Relaxed surfaces of TiTaO4 (I41md)

Miller indices refer to the conventional cell with roughly a = 6.7 Å, c = 6.1 Å. A slab's termination, or an adsorbate's site, needn't be the most stable one. Unless it was free, the lattice is the bulk crystal's, which may come from another functional.

A (100) slab (64 O, 16 Ta and 16 Ti atoms), relaxed in r2SCAN:
96
Lattice="9.0376 0 0 -0.8037 9.0078 0 0 0 27.6242" pbc="T T F"
O 3.073 3.363 7.417
O 7.19 7.867 7.417
O 1.035 1.143 7.465
O 5.152 5.646 7.465
Ti 0.005 0.01 8.524
Ta 2.083 2.286 8.533
Ti 4.122 4.514 8.524
Ta 6.2 6.789 8.533
O 7.455 1.319 8.608
O 5.567 3.061 8.629
O 2.535 5.823 8.608
O 0.647 7.565 8.629
O 3.608 0.897 8.658
O 0.572 3.684 8.664
O 7.725 5.401 8.658
O 4.689 8.188 8.664
Ta 5.572 1.16 9.031
Ti 7.569 3.338 9.013
Ta 0.651 5.664 9.031
Ti 2.649 7.842 9.013
O 1.036 1.134 10.043
O 3.058 3.349 10.021
O 5.153 5.638 10.043
O 7.175 7.853 10.021
O 5.591 1.171 10.887
O 7.561 3.318 10.855
O 0.671 5.674 10.887
O 2.64 7.822 10.855
Ti 3.079 3.367 11.921
Ti 7.196 7.871 11.921
Ta 1.065 1.157 11.953
Ta 5.182 5.661 11.953
O 8.085 0.952 12.114
O 3.019 1.288 12.089
O 1.018 3.117 12.092
O 5.155 3.635 12.111
O 3.164 5.455 12.114
O 7.136 5.791 12.089
O 5.135 7.621 12.092
O 0.234 8.138 12.111
Ti 8.622 4.481 12.221
Ti 3.701 8.984 12.221
Ta 6.629 2.302 12.369
Ta 1.708 6.806 12.369
O 5.586 1.162 13.538
O 0.666 5.666 13.538
O 7.587 3.351 13.609
O 2.666 7.855 13.609
O 3.068 3.351 14.015
O 7.185 7.855 14.015
O 1.067 1.162 14.086
O 5.184 5.666 14.086
Ta 2.11 2.302 15.255
Ta 6.227 6.806 15.255
Ti 4.103 4.481 15.403
Ti 8.22 8.984 15.403
O 3.566 0.952 15.51
O 7.537 1.288 15.535
O 5.537 3.117 15.533
O 0.636 3.635 15.513
O 7.683 5.455 15.51
O 2.617 5.791 15.535
O 0.617 7.621 15.533
O 4.753 8.138 15.513
Ta 5.584 1.157 15.671
Ti 7.598 3.367 15.704
Ta 0.663 5.661 15.671
Ti 2.677 7.871 15.704
O 1.073 1.171 16.737
O 5.19 5.674 16.737
O 3.042 3.318 16.77
O 7.159 7.822 16.77
O 5.555 1.134 17.582
O 7.577 3.349 17.604
O 0.634 5.638 17.582
O 2.656 7.853 17.604
Ta 1.053 1.16 18.593
Ti 3.051 3.338 18.611
Ta 5.17 5.664 18.593
Ti 7.168 7.842 18.611
O 8.126 0.897 18.966
O 2.937 1.319 19.016
O 1.049 3.061 18.995
O 5.091 3.684 18.96
O 3.206 5.401 18.966
O 7.053 5.823 19.016
O 5.166 7.565 18.995
O 0.171 8.188 18.96
Ti 4.523 0.01 19.1
Ta 6.602 2.286 19.092
Ti -0.397 4.514 19.1
Ta 1.681 6.789 19.092
O 5.553 1.143 20.159
O 7.592 3.363 20.207
O 0.633 5.646 20.159
O 2.671 7.867 20.207

A (100) slab with C added as an adsorbate (1 C, 48 O, 12 Ta and 12 Ti atoms, net moment 1.7 μB), relaxed in RPBE with the first 48 atoms held:
73
Lattice="9.1268 0 0 -0.9605 9.108 0 0 0 24.4449" pbc="T T F"
O 1.039 1.158 6.313
O 3.094 3.45 6.283
O 5.122 5.712 6.313
O 7.177 8.004 6.283
O 7.545 1.34 7.329
O 5.578 3.108 7.327
O 2.501 5.894 7.329
O 0.534 7.662 7.327
Ti 0.069 0.079 7.383
O 3.64 0.92 7.354
Ta 2.12 2.364 7.443
O 0.528 3.732 7.351
Ti 4.152 4.633 7.383
O 7.723 5.474 7.354
Ta 6.203 6.918 7.443
O 4.611 8.286 7.351
Ti 7.594 3.377 7.608
Ti 2.55 7.931 7.608
Ta 5.617 1.175 7.76
Ta 0.573 5.729 7.76
O 0.997 1.112 8.923
O 2.984 3.329 8.933
O 5.08 5.666 8.923
O 7.067 7.883 8.933
O 7.613 3.4 9.458
O 2.569 7.954 9.458
O 5.594 1.15 9.616
O 0.55 5.704 9.616
O 8.093 0.928 10.972
Ta 1.034 1.154 10.972
O 3.015 1.292 10.972
Ta 6.715 2.403 10.972
O 0.955 3.139 10.972
Ti 3.018 3.368 10.972
O 5.111 3.624 10.972
Ti 8.507 4.4 10.972
O 3.049 5.482 10.972
Ta 5.117 5.708 10.972
O 7.098 5.846 10.972
Ta 1.671 6.957 10.972
O 5.038 7.693 10.972
Ti 7.101 7.922 10.972
O 0.067 8.178 10.972
Ti 3.463 8.954 10.972
O 5.594 1.15 12.329
O 0.55 5.704 12.329
O 7.613 3.4 12.487
O 2.569 7.954 12.487
O 1.006 1.232 13.004
O 2.989 3.344 12.985
O 5.071 5.666 12.987
O 6.972 7.88 13.009
O 0.489 7.831 13.852
Ta 5.595 1.168 14.187
Ta 0.494 5.705 14.248
Ti 7.525 3.346 14.338
O 2.503 5.901 14.409
Ti 2.473 7.984 14.419
Ta 2.017 2.336 14.453
Ti 4.024 4.612 14.51
O 7.635 5.46 14.546
Ta 6.103 6.886 14.471
O 3.584 0.909 14.581
O 5.525 3.102 14.575
O 0.481 3.732 14.603
O 4.521 8.279 14.617
O 7.476 1.343 14.682
Ti -0.861 9.035 14.721
C 0.652 7.56 15.32
O 3.035 3.469 15.604
O 5.022 5.681 15.585
O 0.987 1.223 15.652
O 7.051 7.958 15.685

A (100) slab (48 O, 12 Ta and 12 Ti atoms, net moment 0.4 μB), relaxed in RPBE with the first 48 atoms held:
72
Lattice="9.1268 0 0 -0.9605 9.108 0 0 0 24.4449" pbc="T T F"
O 1.039 1.158 6.313
O 3.094 3.45 6.283
O 5.122 5.712 6.313
O 7.177 8.004 6.283
O 7.545 1.34 7.329
O 5.578 3.108 7.327
O 2.501 5.894 7.329
O 0.534 7.662 7.327
Ti 0.069 0.079 7.383
O 3.64 0.92 7.354
Ta 2.12 2.364 7.443
O 0.528 3.732 7.351
Ti 4.152 4.633 7.383
O 7.723 5.474 7.354
Ta 6.203 6.918 7.443
O 4.611 8.286 7.351
Ti 7.594 3.377 7.608
Ti 2.55 7.931 7.608
Ta 5.617 1.175 7.76
Ta 0.573 5.729 7.76
O 0.997 1.112 8.923
O 2.984 3.329 8.933
O 5.08 5.666 8.923
O 7.067 7.883 8.933
O 7.613 3.4 9.458
O 2.569 7.954 9.458
O 5.594 1.15 9.616
O 0.55 5.704 9.616
O 8.093 0.928 10.972
Ta 1.034 1.154 10.972
O 3.015 1.292 10.972
Ta 6.715 2.403 10.972
O 0.955 3.139 10.972
Ti 3.018 3.368 10.972
O 5.111 3.624 10.972
Ti 8.507 4.4 10.972
O 3.049 5.482 10.972
Ta 5.117 5.708 10.972
O 7.098 5.846 10.972
Ta 1.671 6.957 10.972
O 5.038 7.693 10.972
Ti 7.101 7.922 10.972
O 0.067 8.178 10.972
Ti 3.463 8.954 10.972
O 5.594 1.15 12.329
O 0.55 5.704 12.329
O 7.613 3.4 12.487
O 2.569 7.954 12.487
O 1 1.115 13.022
O 2.985 3.332 13.012
O 5.084 5.671 13.022
O 7.069 7.886 13.012
Ta 5.618 1.177 14.185
Ta 0.573 5.732 14.184
Ti 7.591 3.377 14.334
Ti 2.56 7.948 14.339
Ta 2.123 2.372 14.504
Ta 6.206 6.924 14.504
Ti 0.079 0.079 14.562
O 3.64 0.93 14.599
O 7.546 1.344 14.62
O 5.581 3.112 14.619
O 0.531 3.739 14.591
Ti 4.152 4.643 14.564
O 7.727 5.478 14.592
O 2.499 5.901 14.61
O 0.537 7.666 14.612
O 4.62 8.289 14.6
O 1.04 1.162 15.633
O 5.125 5.718 15.634
O 3.095 3.458 15.663
O 7.186 8.007 15.662
